Relaxed structures from a DFT study of these cases:
- 1-hexyne adsorbed on amorphous Al2O3 with 7.2 OH per nm²
- the reaction OH* + BuCCH → C6H9* + H2O (BuCCH = 1-hexyne) on amorphous Al2O3 with 7.2 OH per nm²
- the reaction BuCCH → C6H9* + H* (by C-H scission; BuCCH = 1-hexyne) on amorphous Al2O3 with 7.2 OH per nm²
- the reaction O-H* + BuCCH → O-(BuCCH·H)* (BuCCH = 1-hexyne) on amorphous Al2O3 with 7.2 OH per nm²

They can include metastable forms and reference structures, such as a clean host or a free molecule. Learned potentials proposed many of the starting structures, and made any amorphous part.

A slab (Al36C6H24O61), relaxed in r2SCAN+rVV10 with the first 52 atoms held:
127
Lattice="10.3634 0 0 -0.0736 10.699 0 0 0 32.5" pbc="T T F"
H 0.559 4.656 6
H 9.607 0.713 6.198
H 5.632 10.403 6.731
O 0.467 5.129 6.828
O 9.748 10.666 6.761
H 9.216 6.821 7.071
O 5.081 10.394 7.52
H 5.85 3.325 7.611
H 1.074 0.032 7.696
O 8.667 6.339 7.703
O 9.895 2.857 7.856
O 7.309 9.059 7.923
O 7.394 1.112 8.008
O 5.21 2.731 8.013
O 2.407 3.369 8.13
Al 9.449 4.684 8.081
Al 1.776 5.05 8.104
O 2.843 6.349 8.106
Al 8.641 10.293 8.097
O 1.708 0.529 8.281
Al 1.059 2.227 8.485
Al 5.694 1.061 8.626
O 7.882 4.029 8.639
O 9.609 8.793 8.656
Al 8.473 2.212 8.85
Al 5.698 9.097 8.78
Al 8.071 7.672 8.858
O 3.776 9.044 9.201
Al 3.864 3.176 9.336
O 0.419 4.942 9.326
O 9.387 0.712 9.424
Al 3.141 7.388 9.432
O 4.031 1.361 9.509
O 6.329 7.542 9.528
Al 2.936 10.63 9.5
O 5.972 10.427 9.972
Al 6.879 4.149 10.114
O 0.801 2.328 10.245
O 5.134 4.168 10.174
Al 10.305 8.272 10.16
O 1.593 7.613 10.329
O 9.011 7.104 10.36
O 7.605 2.534 10.503
O 2.728 4.054 10.619
Al 0.226 0.58 10.739
O 4.096 6.629 10.674
Al 0.954 4.024 10.782
O 1.936 10.629 10.955
O 7.274 5.504 11.122
Al 5.875 6.843 11.183
O 9.971 9.604 11.252
Al 4.009 4.947 11.604
Al 5.878 10.122 11.641
Al 8.895 5.927 11.702
O 10.062 4.547 11.952
Al 8.009 1.816 12.091
Al 1.993 7.27 12.082
O 9.729 1.315 12.202
O 6.366 8.453 12.196
O 4.38 10.54 12.503
O 6.869 0.558 12.583
O 2.484 5.649 12.582
O 5.238 5.973 12.618
O 0.276 7.428 12.656
Al 2.544 10.395 12.686
O 4.501 3.595 12.796
Al 10.101 9.135 12.9
O 2.743 8.53 13.07
O 7.618 3.123 13.178
O 2.3 1.437 13.296
O 8.619 5.923 13.51
O 0.886 10.238 13.528
Al 0.37 1.223 13.721
Al 3.508 2.547 13.78
Al 6.018 3.34 13.798
Al 9.694 4.332 13.824
Al 7.072 8.512 13.873
Al 5.359 0.228 14.04
O 8.821 8.602 13.95
Al 2.257 5.397 14.325
Al 5.145 6.157 14.319
O 0.224 2.885 14.369
Al 9.95 7.041 14.434
O 5.061 1.911 14.487
O 0.549 5.519 14.525
H 1.622 3.332 14.827
O 2.586 3.706 14.791
O 6.505 7.148 14.806
O 6.623 9.989 14.792
O 9.41 0.842 14.938
O 6.038 4.723 14.924
O 3.507 6.559 14.881
Al 2.849 8.346 14.944
O 3.893 9.989 14.916
Al 7.655 5.625 15.095
O 0.98 8.043 15.16
O 8.654 4.155 15.364
Al 8.028 10.662 15.693
Al 9.255 2.508 15.797
O 8.869 6.749 15.945
H 3.899 10.093 15.884
H 0.805 8.401 16.039
O 7.62 1.596 16.322
H 8.576 7.599 16.341
O 3.015 8.595 16.696
H 4.469 3.868 16.838
O 8.429 9.402 16.824
H 4.647 1.33 16.892
H 7.027 1.844 17.032
H 0.191 5.705 17.154
O 10.154 2.438 17.267
H 2.761 7.871 17.272
C 1.181 5.532 17.517
H 0.291 3.196 17.572
H 8.928 9.637 17.608
H 2.579 2.562 17.714
C 4.31 1.298 17.933
C 4.313 3.819 17.919
C 2.307 5.337 17.902
H 3.713 0.394 18.073
H 4.277 5.977 18.104
C 3.526 2.562 18.264
H 5.308 3.771 18.377
C 3.656 5.123 18.399
H 5.197 1.206 18.57
H 3.264 2.568 19.327
H 3.623 5.129 19.495

A slab (Al36C6H24O61), relaxed in r2SCAN+rVV10 with the first 52 atoms held:
127
Lattice="10.3634 0 0 -0.0736 10.699 0 0 0 32.5" pbc="T T F"
H 0.559 4.656 6
H 9.607 0.713 6.198
H 5.632 10.403 6.731
O 0.467 5.129 6.828
O 9.748 10.666 6.761
H 9.216 6.821 7.071
O 5.081 10.394 7.52
H 5.85 3.325 7.611
H 1.074 0.032 7.696
O 8.667 6.339 7.703
O 9.895 2.857 7.856
O 7.309 9.059 7.923
O 7.394 1.112 8.008
O 5.21 2.731 8.013
O 2.407 3.369 8.13
Al 9.449 4.684 8.081
Al 1.776 5.05 8.104
O 2.843 6.349 8.106
Al 8.641 10.293 8.097
O 1.708 0.529 8.281
Al 1.059 2.227 8.485
Al 5.694 1.061 8.626
O 7.882 4.029 8.639
O 9.609 8.793 8.656
Al 8.473 2.212 8.85
Al 5.698 9.097 8.78
Al 8.071 7.672 8.858
O 3.776 9.044 9.201
Al 3.864 3.176 9.336
O 0.419 4.942 9.326
O 9.387 0.712 9.424
Al 3.141 7.388 9.432
O 4.031 1.361 9.509
O 6.329 7.542 9.528
Al 2.936 10.63 9.5
O 5.972 10.427 9.972
Al 6.879 4.149 10.114
O 0.801 2.328 10.245
O 5.134 4.168 10.174
Al 10.305 8.272 10.16
O 1.593 7.613 10.329
O 9.011 7.104 10.36
O 7.605 2.534 10.503
O 2.728 4.054 10.619
Al 0.226 0.58 10.739
O 4.096 6.629 10.674
Al 0.954 4.024 10.782
O 1.936 10.629 10.955
O 7.274 5.504 11.122
Al 5.875 6.843 11.183
O 9.971 9.604 11.252
Al 4.009 4.947 11.604
Al 5.894 10.126 11.644
Al 8.891 5.935 11.696
O 10.042 4.542 11.939
Al 8.027 1.819 12.085
Al 1.989 7.262 12.084
O 9.749 1.321 12.217
O 6.375 8.449 12.19
O 4.393 10.526 12.506
O 6.896 0.564 12.571
O 2.474 5.645 12.576
O 5.234 5.972 12.622
O 0.261 7.416 12.656
Al 2.555 10.391 12.689
O 4.53 3.561 12.757
Al 10.094 9.122 12.896
O 2.732 8.529 13.065
O 7.67 3.135 13.185
O 2.32 1.417 13.331
O 8.598 5.919 13.504
O 0.88 10.219 13.534
Al 0.405 1.2 13.721
Al 3.504 2.587 13.825
Al 6.028 3.329 13.769
Al 9.635 4.327 13.783
Al 7.059 8.496 13.871
O 8.812 8.614 13.959
Al 5.338 0.225 14.053
O 0.307 2.915 14.308
Al 2.256 5.348 14.326
Al 5.121 6.133 14.328
Al 9.951 7.025 14.439
O 5.087 1.91 14.487
O 0.524 5.489 14.515
H 1.238 3.249 14.636
O 2.641 3.736 14.793
O 6.484 7.138 14.809
O 6.623 9.987 14.777
O 6.049 4.705 14.912
O 3.487 6.564 14.882
Al 2.838 8.327 14.938
O 3.886 9.98 14.916
O 9.43 0.916 14.959
Al 7.636 5.626 15.093
O 0.975 8.019 15.165
O 8.664 4.138 15.361
Al 8.054 10.637 15.646
Al 9.169 2.506 15.919
O 8.86 6.727 15.932
H 3.88 10.055 15.888
H 0.826 8.319 16.071
H 8.59 7.574 16.347
O 7.616 1.528 16.371
H 0.07 4.925 16.631
O 2.985 8.617 16.693
O 8.492 9.381 16.767
H 6.891 1.761 16.955
H 5.137 2.712 17.107
H 2.759 1.988 17.215
H 2.944 7.874 17.296
H 5.032 0.967 17.423
O 0.672 4.888 17.391
C 10.278 2.61 17.496
H 8.859 9.607 17.622
C 4.822 1.959 17.836
C 0.632 3.649 17.964
H 3.279 4.266 18.028
H 0.039 1.717 18.112
C 3.338 2.117 18.134
H 5.42 2.078 18.745
C 3.02 3.476 18.742
H 3.014 1.325 18.818
C 1.548 3.62 19.15
H 3.647 3.631 19.627
H 1.418 4.548 19.715
H 1.27 2.787 19.799

A slab (Al36C6H24O61), relaxed in r2SCAN+rVV10 with the first 52 atoms held:
127
Lattice="10.3634 0 0 -0.0736 10.699 0 0 0 32.5" pbc="T T F"
H 0.559 4.656 6
H 9.607 0.713 6.198
H 5.632 10.403 6.731
O 0.467 5.129 6.828
O 9.748 10.666 6.761
H 9.216 6.821 7.071
O 5.081 10.394 7.52
H 5.85 3.325 7.611
H 1.074 0.032 7.696
O 8.667 6.339 7.703
O 9.895 2.857 7.856
O 7.309 9.059 7.923
O 7.394 1.112 8.008
O 5.21 2.731 8.013
O 2.407 3.369 8.13
Al 9.449 4.684 8.081
Al 1.776 5.05 8.104
O 2.843 6.349 8.106
Al 8.641 10.293 8.097
O 1.708 0.529 8.281
Al 1.059 2.227 8.485
Al 5.694 1.061 8.626
O 7.882 4.029 8.639
O 9.609 8.793 8.656
Al 8.473 2.212 8.85
Al 5.698 9.097 8.78
Al 8.071 7.672 8.858
O 3.776 9.044 9.201
Al 3.864 3.176 9.336
O 0.419 4.942 9.326
O 9.387 0.712 9.424
Al 3.141 7.388 9.432
O 4.031 1.361 9.509
O 6.329 7.542 9.528
Al 2.936 10.63 9.5
O 5.972 10.427 9.972
Al 6.879 4.149 10.114
O 0.801 2.328 10.245
O 5.134 4.168 10.174
Al 10.305 8.272 10.16
O 1.593 7.613 10.329
O 9.011 7.104 10.36
O 7.605 2.534 10.503
O 2.728 4.054 10.619
Al 0.226 0.58 10.739
O 4.096 6.629 10.674
Al 0.954 4.024 10.782
O 1.936 10.629 10.955
O 7.274 5.504 11.122
Al 5.875 6.843 11.183
O 9.971 9.604 11.252
Al 4.009 4.947 11.604
Al 5.895 10.13 11.648
Al 8.891 5.933 11.699
O 10.051 4.547 11.951
Al 8.025 1.817 12.084
Al 1.987 7.268 12.086
O 9.751 1.329 12.211
O 6.371 8.445 12.184
O 4.393 10.526 12.518
O 6.917 0.547 12.567
O 2.469 5.645 12.562
O 5.233 5.968 12.618
O 0.264 7.423 12.669
Al 2.55 10.39 12.695
O 4.519 3.562 12.755
Al 10.088 9.124 12.898
O 2.734 8.529 13.076
O 7.645 3.125 13.18
O 2.307 1.424 13.321
O 8.609 5.925 13.512
O 0.874 10.222 13.536
Al 0.398 1.203 13.713
Al 3.493 2.588 13.814
Al 6.016 3.324 13.77
Al 9.659 4.351 13.807
Al 7.054 8.497 13.861
O 8.805 8.625 13.967
Al 5.301 0.217 14.083
O 0.302 2.916 14.319
Al 2.261 5.345 14.303
Al 5.122 6.134 14.321
O 5.066 1.911 14.49
O 0.543 5.505 14.536
Al 9.956 7.033 14.462
H 1.223 3.243 14.656
O 2.646 3.739 14.801
O 6.483 7.138 14.801
O 6.592 9.974 14.775
O 9.405 0.919 14.935
O 6.041 4.706 14.907
O 3.484 6.556 14.866
O 3.816 10.01 14.933
Al 2.843 8.328 14.955
Al 7.635 5.624 15.094
O 0.973 8.044 15.188
O 8.645 4.13 15.35
Al 8.032 10.638 15.627
Al 9.126 2.497 15.884
O 8.849 6.736 15.943
H 3.806 10.191 15.891
H 0.787 8.412 16.06
O 7.589 1.529 16.347
H 8.561 7.583 16.344
O 3.053 8.529 16.712
O 8.456 9.398 16.776
H 3.568 2.805 16.879
H 6.873 1.643 16.982
H 4.021 5.23 17.093
O 10.139 2.49 17.271
H 5.9 3.628 17.282
H 2.89 7.77 17.272
H 6.374 6.104 17.521
H 0.156 3.313 17.576
H 8.887 9.664 17.59
C 5.137 0.159 17.779
C 4.648 1.262 17.792
C 4.084 2.599 17.824
H 5.454 9.867 17.763
C 5.139 3.686 18.068
C 4.531 5.082 18.051
H 5.135 7.17 18.168
C 5.571 6.174 18.262
H 3.318 2.637 18.606
H 3.76 5.154 18.826
H 5.643 3.502 19.023
H 6.037 6.092 19.246

A slab (Al36C6H24O61), relaxed in r2SCAN+rVV10 with the first 52 atoms held:
127
Lattice="10.3634 0 0 -0.0736 10.699 0 0 0 32.5" pbc="T T F"
H 0.559 4.656 6
H 9.607 0.713 6.198
H 5.632 10.403 6.731
O 0.467 5.129 6.828
O 9.748 10.666 6.761
H 9.216 6.821 7.071
O 5.081 10.394 7.52
H 5.85 3.325 7.611
H 1.074 0.032 7.696
O 8.667 6.339 7.703
O 9.895 2.857 7.856
O 7.309 9.059 7.923
O 7.394 1.112 8.008
O 5.21 2.731 8.013
O 2.407 3.369 8.13
Al 9.449 4.684 8.081
Al 1.776 5.05 8.104
O 2.843 6.349 8.106
Al 8.641 10.293 8.097
O 1.708 0.529 8.281
Al 1.059 2.227 8.485
Al 5.694 1.061 8.626
O 7.882 4.029 8.639
O 9.609 8.793 8.656
Al 8.473 2.212 8.85
Al 5.698 9.097 8.78
Al 8.071 7.672 8.858
O 3.776 9.044 9.201
Al 3.864 3.176 9.336
O 0.419 4.942 9.326
O 9.387 0.712 9.424
Al 3.141 7.388 9.432
O 4.031 1.361 9.509
O 6.329 7.542 9.528
Al 2.936 10.63 9.5
O 5.972 10.427 9.972
Al 6.879 4.149 10.114
O 0.801 2.328 10.245
O 5.134 4.168 10.174
Al 10.305 8.272 10.16
O 1.593 7.613 10.329
O 9.011 7.104 10.36
O 7.605 2.534 10.503
O 2.728 4.054 10.619
Al 0.226 0.58 10.739
O 4.096 6.629 10.674
Al 0.954 4.024 10.782
O 1.936 10.629 10.955
O 7.274 5.504 11.122
Al 5.875 6.843 11.183
O 9.971 9.604 11.252
Al 4.009 4.947 11.604
Al 5.889 10.124 11.642
Al 8.893 5.935 11.697
O 10.042 4.541 11.939
Al 8.023 1.82 12.088
Al 1.987 7.262 12.082
O 9.745 1.32 12.216
O 6.375 8.453 12.196
O 4.391 10.53 12.503
O 6.883 0.566 12.575
O 2.475 5.647 12.572
O 5.233 5.973 12.622
O 0.257 7.41 12.648
Al 2.555 10.39 12.685
O 4.529 3.56 12.76
Al 10.097 9.117 12.896
O 2.725 8.532 13.062
O 7.668 3.133 13.193
O 2.323 1.412 13.336
O 8.596 5.913 13.507
O 0.878 10.219 13.535
Al 0.406 1.201 13.717
Al 3.505 2.584 13.831
Al 6.025 3.331 13.773
Al 9.641 4.332 13.788
Al 7.064 8.504 13.878
Al 5.362 0.227 14.041
O 8.816 8.604 13.957
O 0.307 2.916 14.304
Al 2.255 5.351 14.321
Al 5.12 6.139 14.327
Al 9.951 7.023 14.439
O 5.09 1.908 14.491
O 0.527 5.493 14.511
H 1.24 3.252 14.635
O 2.633 3.738 14.784
O 6.484 7.143 14.81
O 6.65 10.001 14.787
O 6.049 4.71 14.911
O 3.484 6.567 14.88
Al 2.841 8.328 14.937
O 3.945 9.93 14.911
O 9.43 0.922 14.959
Al 7.632 5.626 15.091
O 0.968 8.026 15.156
O 8.667 4.138 15.377
Al 8.072 10.639 15.673
Al 9.209 2.513 15.92
O 8.857 6.72 15.934
H 3.973 10.006 15.882
H 0.796 8.382 16.037
O 7.664 1.526 16.44
H 8.594 7.567 16.355
H 2.618 0.782 16.526
O 2.959 8.625 16.695
H 10.117 5.005 16.821
O 8.524 9.366 16.77
H 5.032 1.229 16.965
H 7.018 1.725 17.118
H 2.877 2.415 17.097
H 0.314 0.443 17.306
H 2.849 7.886 17.295
C 2.924 1.368 17.404
C 0.058 2.573 17.44
O 0.395 4.975 17.55
H 8.908 9.59 17.618
C 4.352 1.002 17.791
C 0.606 3.689 17.941
H 4.363 10.638 18.035
C 0.469 1.234 18.053
C 1.922 1.098 18.52
H 4.678 1.572 18.666
H 1.331 3.691 18.754
H 2.073 0.077 18.89
H 10.165 0.982 18.891
H 2.126 1.762 19.368

A slab (Al36C6H24O61), relaxed in r2SCAN+rVV10 with the first 52 atoms held:
127
Lattice="10.3634 0 0 -0.0736 10.699 0 0 0 32.5" pbc="T T F"
H 0.559 4.656 6
H 9.607 0.713 6.198
H 5.632 10.403 6.731
O 0.467 5.129 6.828
O 9.748 10.666 6.761
H 9.216 6.821 7.071
O 5.081 10.394 7.52
H 5.85 3.325 7.611
H 1.074 0.032 7.696
O 8.667 6.339 7.703
O 9.895 2.857 7.856
O 7.309 9.059 7.923
O 7.394 1.112 8.008
O 5.21 2.731 8.013
O 2.407 3.369 8.13
Al 9.449 4.684 8.081
Al 1.776 5.05 8.104
O 2.843 6.349 8.106
Al 8.641 10.293 8.097
O 1.708 0.529 8.281
Al 1.059 2.227 8.485
Al 5.694 1.061 8.626
O 7.882 4.029 8.639
O 9.609 8.793 8.656
Al 8.473 2.212 8.85
Al 5.698 9.097 8.78
Al 8.071 7.672 8.858
O 3.776 9.044 9.201
Al 3.864 3.176 9.336
O 0.419 4.942 9.326
O 9.387 0.712 9.424
Al 3.141 7.388 9.432
O 4.031 1.361 9.509
O 6.329 7.542 9.528
Al 2.936 10.63 9.5
O 5.972 10.427 9.972
Al 6.879 4.149 10.114
O 0.801 2.328 10.245
O 5.134 4.168 10.174
Al 10.305 8.272 10.16
O 1.593 7.613 10.329
O 9.011 7.104 10.36
O 7.605 2.534 10.503
O 2.728 4.054 10.619
Al 0.226 0.58 10.739
O 4.096 6.629 10.674
Al 0.954 4.024 10.782
O 1.936 10.629 10.955
O 7.274 5.504 11.122
Al 5.875 6.843 11.183
O 9.971 9.604 11.252
Al 4.009 4.947 11.604
Al 5.887 10.121 11.644
Al 8.89 5.936 11.703
O 10.055 4.548 11.952
Al 8.017 1.814 12.086
Al 1.989 7.267 12.084
O 9.745 1.326 12.214
O 6.372 8.447 12.195
O 4.388 10.532 12.507
O 6.892 0.551 12.574
O 2.476 5.648 12.568
O 5.233 5.972 12.618
O 0.268 7.421 12.664
Al 2.551 10.394 12.689
O 4.512 3.565 12.762
Al 10.092 9.121 12.898
O 2.736 8.531 13.068
O 7.635 3.121 13.174
O 2.307 1.425 13.329
O 8.612 5.93 13.514
O 0.878 10.222 13.533
Al 0.396 1.2 13.717
Al 3.495 2.587 13.827
Al 6.014 3.332 13.771
Al 9.67 4.361 13.805
Al 7.064 8.504 13.877
O 8.815 8.617 13.965
Al 5.34 0.231 14.052
O 0.304 2.914 14.337
Al 2.269 5.352 14.31
Al 5.132 6.143 14.32
O 5.073 1.913 14.493
O 0.55 5.508 14.536
Al 9.955 7.036 14.463
H 1.237 3.245 14.656
O 2.639 3.74 14.808
O 6.488 7.144 14.812
O 6.618 9.991 14.787
O 9.409 0.916 14.941
O 6.043 4.714 14.9
O 3.493 6.561 14.879
Al 2.847 8.33 14.938
O 3.878 9.989 14.92
Al 7.638 5.621 15.112
O 0.982 8.042 15.178
O 8.654 4.134 15.328
Al 8.035 10.656 15.667
Al 9.141 2.511 15.863
O 8.857 6.735 15.946
H 3.896 10.067 15.89
H 0.822 8.37 16.072
O 7.606 1.56 16.36
H 8.572 7.578 16.356
H 4.323 4.104 16.707
O 3.022 8.581 16.698
H 3.442 1.758 16.835
O 8.491 9.407 16.785
H 6.961 1.896 16.994
O 10.075 2.557 17.314
H 3.052 7.823 17.28
H 0.327 3.28 17.435
H 8.886 9.65 17.624
C 4.47 4.14 17.791
C 3.605 1.733 17.92
H 4.627 1.362 18.074
C 5.87 3.89 18.088
H 4.234 5.163 18.106
H 2.617 10.48 18.181
H 2.484 3.522 18.285
H 1.582 1.143 18.397
C 7.032 3.711 18.359
C 3.501 3.154 18.456
C 2.602 0.794 18.576
H 8.066 3.535 18.559
H 3.659 3.155 19.539
H 2.761 0.754 19.657

A slab (Al36C6H24O61), relaxed in r2SCAN+rVV10 with the first 52 atoms held:
127
Lattice="10.3634 0 0 -0.0736 10.699 0 0 0 32.5" pbc="T T F"
H 0.559 4.656 6
H 9.607 0.713 6.198
H 5.632 10.403 6.731
O 0.467 5.129 6.828
O 9.748 10.666 6.761
H 9.216 6.821 7.071
O 5.081 10.394 7.52
H 5.85 3.325 7.611
H 1.074 0.032 7.696
O 8.667 6.339 7.703
O 9.895 2.857 7.856
O 7.309 9.059 7.923
O 7.394 1.112 8.008
O 5.21 2.731 8.013
O 2.407 3.369 8.13
Al 9.449 4.684 8.081
Al 1.776 5.05 8.104
O 2.843 6.349 8.106
Al 8.641 10.293 8.097
O 1.708 0.529 8.281
Al 1.059 2.227 8.485
Al 5.694 1.061 8.626
O 7.882 4.029 8.639
O 9.609 8.793 8.656
Al 8.473 2.212 8.85
Al 5.698 9.097 8.78
Al 8.071 7.672 8.858
O 3.776 9.044 9.201
Al 3.864 3.176 9.336
O 0.419 4.942 9.326
O 9.387 0.712 9.424
Al 3.141 7.388 9.432
O 4.031 1.361 9.509
O 6.329 7.542 9.528
Al 2.936 10.63 9.5
O 5.972 10.427 9.972
Al 6.879 4.149 10.114
O 0.801 2.328 10.245
O 5.134 4.168 10.174
Al 10.305 8.272 10.16
O 1.593 7.613 10.329
O 9.011 7.104 10.36
O 7.605 2.534 10.503
O 2.728 4.054 10.619
Al 0.226 0.58 10.739
O 4.096 6.629 10.674
Al 0.954 4.024 10.782
O 1.936 10.629 10.955
O 7.274 5.504 11.122
Al 5.875 6.843 11.183
O 9.971 9.604 11.252
Al 4.009 4.947 11.604
Al 5.892 10.127 11.643
Al 8.892 5.933 11.697
O 10.044 4.541 11.942
Al 8.026 1.82 12.087
Al 1.988 7.263 12.082
O 9.748 1.321 12.22
O 6.372 8.451 12.191
O 4.392 10.53 12.505
O 6.894 0.564 12.572
O 2.471 5.644 12.568
O 5.234 5.969 12.618
O 0.262 7.417 12.656
Al 2.554 10.389 12.691
O 4.526 3.561 12.765
Al 10.093 9.121 12.895
O 2.732 8.528 13.062
O 7.669 3.132 13.195
O 2.317 1.415 13.337
O 8.598 5.918 13.504
O 0.878 10.218 13.535
Al 0.404 1.199 13.724
Al 3.501 2.585 13.834
Al 6.026 3.326 13.776
Al 9.64 4.335 13.793
Al 7.06 8.503 13.873
O 8.811 8.61 13.953
Al 5.34 0.224 14.052
O 0.298 2.913 14.324
Al 2.25 5.347 14.315
Al 5.119 6.132 14.322
Al 9.953 7.029 14.441
O 5.086 1.908 14.493
O 0.524 5.493 14.518
H 1.239 3.253 14.647
O 2.621 3.733 14.787
O 6.478 7.142 14.802
O 6.628 9.994 14.783
O 6.049 4.708 14.909
O 3.485 6.554 14.871
Al 2.845 8.319 14.935
O 3.89 9.961 14.911
O 9.435 0.915 14.976
Al 7.628 5.635 15.085
O 0.979 8.021 15.166
O 8.663 4.15 15.376
Al 8.051 10.646 15.666
Al 9.199 2.519 15.916
O 8.848 6.738 15.924
H 3.888 10.075 15.878
H 0.863 8.252 16.097
O 7.618 1.549 16.381
H 8.581 7.582 16.35
H 2.62 1.383 16.601
O 2.991 8.559 16.697
O 8.47 9.385 16.785
H 9.911 5.028 16.87
H 6.956 1.771 17.035
H 4.286 1.525 17.14
H 2.988 7.79 17.268
H 0.622 0.58 17.401
C 3.294 1.173 17.438
C 10.301 2.615 17.52
H 3.323 0.089 17.587
H 8.978 9.606 17.568
O 0.053 5.035 17.699
C 0.298 3.764 18.113
C 0.344 1.304 18.182
H 2.755 2.945 18.506
H 9.828 0.857 18.675
C 2.818 1.873 18.702
H 0.858 3.809 19.044
C 1.477 1.337 19.215
H 3.563 1.743 19.494
H 1.629 0.313 19.573
H 1.168 1.918 20.09

A slab (Al36C6H22O60), relaxed in r2SCAN+rVV10 with the first 52 atoms held:
124
Lattice="10.3634 0 0 -0.0736 10.699 0 0 0 32.5" pbc="T T F"
H 0.559 4.656 6
H 9.607 0.713 6.198
H 5.632 10.403 6.731
O 0.467 5.129 6.828
O 9.748 10.666 6.761
H 9.216 6.821 7.071
O 5.081 10.394 7.52
H 5.85 3.325 7.611
H 1.074 0.032 7.696
O 8.667 6.339 7.703
O 9.895 2.857 7.856
O 7.309 9.059 7.923
O 7.394 1.112 8.008
O 5.21 2.731 8.013
O 2.407 3.369 8.13
Al 9.449 4.684 8.081
Al 1.776 5.05 8.104
O 2.843 6.349 8.106
Al 8.641 10.293 8.097
O 1.708 0.529 8.281
Al 1.059 2.227 8.485
Al 5.694 1.061 8.626
O 7.882 4.029 8.639
O 9.609 8.793 8.656
Al 8.473 2.212 8.85
Al 5.698 9.097 8.78
Al 8.071 7.672 8.858
O 3.776 9.044 9.201
Al 3.864 3.176 9.336
O 0.419 4.942 9.326
O 9.387 0.712 9.424
Al 3.141 7.388 9.432
O 4.031 1.361 9.509
O 6.329 7.542 9.528
Al 2.936 10.63 9.5
O 5.972 10.427 9.972
Al 6.879 4.149 10.114
O 0.801 2.328 10.245
O 5.134 4.168 10.174
Al 10.305 8.272 10.16
O 1.593 7.613 10.329
O 9.011 7.104 10.36
O 7.605 2.534 10.503
O 2.728 4.054 10.619
Al 0.226 0.58 10.739
O 4.096 6.629 10.674
Al 0.954 4.024 10.782
O 1.936 10.629 10.955
O 7.274 5.504 11.122
Al 5.875 6.843 11.183
O 9.971 9.604 11.252
Al 4.009 4.947 11.604
Al 5.935 10.096 11.646
Al 8.885 5.967 11.692
Al 8.117 1.678 12.028
O 10.074 4.613 11.967
Al 1.968 7.284 12.099
O 9.843 1.341 12.237
O 6.338 8.387 12.172
O 7.226 0.276 12.435
O 4.456 10.54 12.526
O 2.45 5.648 12.566
O 5.236 5.928 12.609
O 0.257 7.493 12.718
Al 2.555 10.378 12.711
O 4.472 3.537 12.755
Al 10.018 9.194 12.89
O 2.798 8.493 13.067
O 2.292 1.449 13.185
O 7.549 2.782 13.391
O 8.637 6.006 13.492
O 0.891 10.17 13.518
Al 3.384 2.602 13.814
Al 5.89 3.288 13.792
Al 9.832 4.584 13.82
Al 7.015 8.552 13.826
Al 0.521 1.145 13.927
O 8.769 8.694 14.014
Al 5.049 0.174 14.197
O 0.16 2.967 14.241
Al 2.299 5.365 14.316
Al 5.116 6.146 14.303
O 4.957 1.897 14.534
Al 9.986 7.193 14.54
O 0.609 5.671 14.62
O 9.152 0.876 14.726
H 0.967 3.205 14.799
O 2.595 3.759 14.81
O 6.474 7.162 14.762
O 6.406 9.98 14.776
O 3.416 10.189 14.793
Al 8.524 2.519 14.947
O 6.061 4.707 14.863
O 3.497 6.555 14.872
Al 7.632 5.709 15.034
Al 2.852 8.345 14.968
O 8.657 4.236 15.251
O 0.997 8.17 15.315
H 2.951 0.008 15.459
Al 7.869 10.661 15.597
C 1.321 0.997 15.847
H 0.751 8.976 15.794
O 8.82 6.798 15.946
O 7.418 1.665 16.156
H 8.502 7.62 16.366
H 6.637 1.979 16.622
O 3.422 8.535 16.625
O 8.319 9.518 16.809
C 1.853 0.801 16.936
H 5.415 3.561 17.065
H 3.416 7.734 17.151
H 4.495 1.138 17.34
H 2.998 3.174 17.28
H 8.94 9.773 17.493
C 4.928 3.75 18.027
C 3.638 2.95 18.138
H 4.741 4.825 18.064
C 2.589 0.622 18.182
C 3.884 1.449 18.199
H 2.761 10.26 18.29
H 5.629 3.506 18.83
H 1.962 0.912 19.034
H 3.088 3.255 19.035
H 4.454 1.195 19.099
